Relaxed structures from a DFT study of NbF2 adsorbed on Si-terminated NbSi2(10-12)

They can include metastable forms and reference structures, such as a clean host or a free molecule. Learned potentials proposed many of the starting structures, and made any amorphous part.

A slab (F2Nb28Si60), relaxed in rev-vdW-DF2 with the first 45 atoms held:
90
Lattice="14.3393 0 0 -4.658 10.7008 0 0 0 22.5" pbc="T T F"
Si 10.837 1.617 6
Si 6.56 2.243 6.037
Si -0.275 5.184 6
Si 9.787 5.81 6.037
Si 2.952 8.751 6
Si -1.325 9.377 6.037
Si 13.782 0.504 6.487
Si 2.67 4.071 6.487
Si 5.897 7.638 6.487
Nb 8.364 0.541 6.881
Si 4.105 1.081 6.863
Nb 11.592 4.108 6.881
Si 7.332 4.648 6.863
Nb 0.479 7.674 6.881
Si 10.559 8.215 6.863
Nb 0.284 2.986 7.313
Nb 3.511 6.553 7.313
Nb 6.738 10.12 7.313
Nb 1.702 0.082 7.744
Nb 4.929 3.648 7.744
Nb 8.156 7.215 7.744
Si 9.119 3.031 7.763
Si -1.993 6.598 7.763
Si 1.234 10.165 7.763
Si 12.238 1.901 8.138
Si 1.126 5.468 8.138
Si 4.353 9.035 8.138
Si 6.803 2.023 8.588
Si 2.526 2.649 8.626
Si 10.03 5.59 8.588
Si 5.753 6.216 8.626
Si -1.082 9.157 8.588
Si 8.981 9.783 8.626
Si 9.748 0.911 9.076
Si -1.364 4.478 9.076
Si 1.863 8.045 9.076
Nb 4.331 0.947 9.47
Si 0.071 1.487 9.451
Nb 7.558 4.514 9.47
Si 3.298 5.054 9.451
Nb 10.785 8.081 9.47
Si 6.525 8.621 9.451
Nb 10.589 3.393 9.901
Nb -0.523 6.96 9.901
Nb 2.704 10.526 9.901
Nb 12.006 0.468 10.32
Si 5.063 3.411 10.324
Nb 0.884 4.06 10.316
Si 8.322 7.013 10.319
Si -2.809 10.551 10.321
Nb 4.135 7.666 10.441
Si 8.2 2.291 10.738
Si 11.449 5.878 10.719
Si 0.293 9.439 10.701
Si 6.056 5.975 11.1
Si 2.716 2.414 11.239
Si 12.84 3.053 11.165
Si 1.739 6.653 11.218
Si 9.196 9.56 11.247
Si 4.979 10.258 11.182
Si 8.968 4.891 11.645
Si 5.739 1.319 11.733
Si -2.197 8.461 11.721
Nb 0.298 1.369 12.036
Si 10.412 1.882 12.012
Nb 6.803 8.502 12.014
Nb 3.508 4.908 12.05
Si 2.393 9.035 12.12
Si -0.663 5.479 12.206
Nb 3.359 0.199 12.403
Nb 6.551 3.797 12.431
Nb 9.805 7.33 12.416
Si 1.112 3.802 12.947
Nb 11.183 4.433 12.864
Nb 0.046 8.022 12.879
Si 12.173 0.332 13.033
Nb 8.036 0.915 12.972
Si 4.172 2.611 13.206
Si 5.031 6.683 13.192
Si 4.495 8.999 13.183
Si -3.717 9.772 13.221
Si 7.474 6.216 13.269
Si 12.97 2.691 13.586
Si 8.778 3.451 13.633
Si 1.615 6.128 13.603
Si -2.22 6.851 13.611
Si 0.999 10.435 13.628
Nb 10.598 1.978 14.601
F 9.076 0.58 14.899
F 11.009 2.194 16.446

A slab (F2Nb28Si60), relaxed in rev-vdW-DF2 with the first 45 atoms held:
90
Lattice="14.3393 0 0 -4.658 10.7008 0 0 0 22.5" pbc="T T F"
Si 10.837 1.617 6
Si 6.56 2.243 6.037
Si -0.275 5.184 6
Si 9.787 5.81 6.037
Si 2.952 8.751 6
Si -1.325 9.377 6.037
Si 13.782 0.504 6.487
Si 2.67 4.071 6.487
Si 5.897 7.638 6.487
Nb 8.364 0.541 6.881
Si 4.105 1.081 6.863
Nb 11.592 4.108 6.881
Si 7.332 4.648 6.863
Nb 0.479 7.674 6.881
Si 10.559 8.215 6.863
Nb 0.284 2.986 7.313
Nb 3.511 6.553 7.313
Nb 6.738 10.12 7.313
Nb 1.702 0.082 7.744
Nb 4.929 3.648 7.744
Nb 8.156 7.215 7.744
Si 9.119 3.031 7.763
Si -1.993 6.598 7.763
Si 1.234 10.165 7.763
Si 12.238 1.901 8.138
Si 1.126 5.468 8.138
Si 4.353 9.035 8.138
Si 6.803 2.023 8.588
Si 2.526 2.649 8.626
Si 10.03 5.59 8.588
Si 5.753 6.216 8.626
Si -1.082 9.157 8.588
Si 8.981 9.783 8.626
Si 9.748 0.911 9.076
Si -1.364 4.478 9.076
Si 1.863 8.045 9.076
Nb 4.331 0.947 9.47
Si 0.071 1.487 9.451
Nb 7.558 4.514 9.47
Si 3.298 5.054 9.451
Nb 10.785 8.081 9.47
Si 6.525 8.621 9.451
Nb 10.589 3.393 9.901
Nb -0.523 6.96 9.901
Nb 2.704 10.526 9.901
Nb 12.008 0.481 10.321
Si 5.075 3.42 10.318
Nb 0.889 4.064 10.32
Si 8.322 6.996 10.31
Nb 4.122 7.645 10.329
Si -2.8 10.554 10.318
Si 8.202 2.289 10.73
Si 11.461 5.869 10.726
Si 0.339 9.436 10.715
Si 12.836 3.055 11.17
Si 1.728 6.643 11.185
Si 9.198 9.554 11.231
Si 4.938 10.191 11.175
Si 2.718 2.429 11.257
Si 5.949 6.002 11.257
Si 5.737 1.319 11.709
Si 8.967 4.906 11.653
Si -2.181 8.453 11.712
Nb 0.288 1.372 12.042
Si 10.387 1.89 12.005
Nb 6.794 8.525 12.014
Nb 3.53 4.947 12.053
Si -0.656 5.481 12.22
Si 2.581 9.032 12.261
Nb 3.371 0.201 12.396
Nb 6.583 3.781 12.411
Nb 9.814 7.335 12.408
Nb 11.189 4.424 12.884
Nb 0.069 8.027 12.873
Si 12.182 0.354 13.003
Nb 8.013 0.95 13.006
Si 1.139 3.837 12.951
Si 4.385 7.417 12.963
Si 4.209 2.63 13.207
Si 7.458 6.208 13.189
Si -3.691 9.78 13.195
Si 12.987 2.753 13.598
Si 1.72 6.222 13.596
Si -2.204 6.86 13.616
Si 5.223 9.831 13.573
Si 1.005 10.427 13.601
Si 8.819 3.519 13.654
Nb 10.383 1.683 14.607
F 8.446 1.115 15.181
F 10.981 1.671 16.419

A slab (F2Nb28Si60), relaxed in rev-vdW-DF2 with the first 45 atoms held:
90
Lattice="14.3393 0 0 -4.658 10.7008 0 0 0 22.5" pbc="T T F"
Si 10.837 1.617 6
Si 6.56 2.243 6.037
Si -0.275 5.184 6
Si 9.787 5.81 6.037
Si 2.952 8.751 6
Si -1.325 9.377 6.037
Si 13.782 0.504 6.487
Si 2.67 4.071 6.487
Si 5.897 7.638 6.487
Nb 8.364 0.541 6.881
Si 4.105 1.081 6.863
Nb 11.592 4.108 6.881
Si 7.332 4.648 6.863
Nb 0.479 7.674 6.881
Si 10.559 8.215 6.863
Nb 0.284 2.986 7.313
Nb 3.511 6.553 7.313
Nb 6.738 10.12 7.313
Nb 1.702 0.082 7.744
Nb 4.929 3.648 7.744
Nb 8.156 7.215 7.744
Si 9.119 3.031 7.763
Si -1.993 6.598 7.763
Si 1.234 10.165 7.763
Si 12.238 1.901 8.138
Si 1.126 5.468 8.138
Si 4.353 9.035 8.138
Si 6.803 2.023 8.588
Si 2.526 2.649 8.626
Si 10.03 5.59 8.588
Si 5.753 6.216 8.626
Si -1.082 9.157 8.588
Si 8.981 9.783 8.626
Si 9.748 0.911 9.076
Si -1.364 4.478 9.076
Si 1.863 8.045 9.076
Nb 4.331 0.947 9.47
Si 0.071 1.487 9.451
Nb 7.558 4.514 9.47
Si 3.298 5.054 9.451
Nb 10.785 8.081 9.47
Si 6.525 8.621 9.451
Nb 10.589 3.393 9.901
Nb -0.523 6.96 9.901
Nb 2.704 10.526 9.901
Nb 11.998 0.493 10.321
Si 5.09 3.428 10.321
Nb 0.892 4.071 10.324
Si 8.319 6.986 10.311
Nb 4.121 7.612 10.32
Si -2.813 10.553 10.312
Si 8.226 2.307 10.742
Si 11.447 5.871 10.709
Si 0.327 9.422 10.716
Si 4.951 10.197 11.149
Si 2.721 2.441 11.244
Si 12.834 3.06 11.172
Si 5.96 5.984 11.233
Si 1.729 6.637 11.18
Si 9.182 9.562 11.253
Si 5.738 1.329 11.698
Si 8.937 4.897 11.696
Si -2.171 8.455 11.708
Nb 3.548 4.968 12.046
Nb 6.768 8.496 12.006
Si 2.529 9.025 12.035
Nb 0.306 1.378 12.051
Si 10.443 1.927 12.235
Si -0.649 5.467 12.223
Nb 3.338 0.216 12.394
Nb 6.585 3.775 12.413
Nb 9.818 7.337 12.4
Si 12.243 0.311 12.943
Nb 11.187 4.467 12.874
Nb 0.112 8.012 12.896
Nb 7.97 0.869 12.96
Si 1.159 3.8 12.957
Si 4.322 7.478 13.004
Si 4.196 2.654 13.198
Si 7.412 6.218 13.19
Si -3.672 9.764 13.21
Si 5.192 9.792 13.533
Si 12.901 2.725 13.588
Si 8.911 3.363 13.618
Si 1.722 6.16 13.581
Si -2.2 6.865 13.605
Si 0.828 10.397 13.632
Nb 2.842 9.178 14.643
F 7.907 0.458 15.171
F 3.017 8.435 16.386

A slab (F2Nb28Si60), relaxed in rev-vdW-DF2 with the first 45 atoms held:
90
Lattice="14.3393 0 0 -4.658 10.7008 0 0 0 22.5" pbc="T T F"
Si 10.837 1.617 6
Si 6.56 2.243 6.037
Si -0.275 5.184 6
Si 9.787 5.81 6.037
Si 2.952 8.751 6
Si -1.325 9.377 6.037
Si 13.782 0.504 6.487
Si 2.67 4.071 6.487
Si 5.897 7.638 6.487
Nb 8.364 0.541 6.881
Si 4.105 1.081 6.863
Nb 11.592 4.108 6.881
Si 7.332 4.648 6.863
Nb 0.479 7.674 6.881
Si 10.559 8.215 6.863
Nb 0.284 2.986 7.313
Nb 3.511 6.553 7.313
Nb 6.738 10.12 7.313
Nb 1.702 0.082 7.744
Nb 4.929 3.648 7.744
Nb 8.156 7.215 7.744
Si 9.119 3.031 7.763
Si -1.993 6.598 7.763
Si 1.234 10.165 7.763
Si 12.238 1.901 8.138
Si 1.126 5.468 8.138
Si 4.353 9.035 8.138
Si 6.803 2.023 8.588
Si 2.526 2.649 8.626
Si 10.03 5.59 8.588
Si 5.753 6.216 8.626
Si -1.082 9.157 8.588
Si 8.981 9.783 8.626
Si 9.748 0.911 9.076
Si -1.364 4.478 9.076
Si 1.863 8.045 9.076
Nb 4.331 0.947 9.47
Si 0.071 1.487 9.451
Nb 7.558 4.514 9.47
Si 3.298 5.054 9.451
Nb 10.785 8.081 9.47
Si 6.525 8.621 9.451
Nb 10.589 3.393 9.901
Nb -0.523 6.96 9.901
Nb 2.704 10.526 9.901
Nb 12.003 0.485 10.331
Si 5.082 3.421 10.325
Nb 0.891 4.057 10.305
Si 8.303 6.985 10.307
Nb 4.108 7.625 10.302
Si -2.776 10.588 10.355
Si 8.221 2.299 10.702
Si 11.46 5.855 10.703
Si 0.339 9.425 10.712
Si 9.247 9.562 11.089
Si 12.841 3.047 11.188
Si 1.712 6.635 11.176
Si 4.956 10.165 11.162
Si 2.686 2.427 11.271
Si 5.949 6.014 11.269
Si -2.176 8.506 11.645
Si 5.736 1.295 11.693
Si 8.938 4.884 11.695
Nb 0.27 1.341 12.047
Nb 3.531 4.973 12.044
Nb 6.826 8.518 12.075
Si 10.398 1.926 12.158
Si -0.648 5.479 12.206
Si 2.573 9.007 12.199
Nb 6.604 3.775 12.39
Nb 9.808 7.309 12.386
Nb 3.42 0.221 12.451
Nb 11.186 4.423 12.836
Nb 7.977 0.875 12.856
Si 4.426 7.41 12.938
Nb 0.042 8.045 12.901
Si 12.169 0.321 13
Si 1.125 3.781 12.951
Si 4.282 2.713 13.113
Si 7.455 6.166 13.218
Si 9.407 9.623 13.452
Si 12.799 2.623 13.609
Si 8.923 3.29 13.614
Si 1.694 6.185 13.574
Si 5.05 9.839 13.582
Si 1.123 10.401 13.624
Si -2.255 6.685 13.67
Nb -2.591 9.132 14.273
F 2.679 0.376 14.497
F -2.556 9.06 16.17
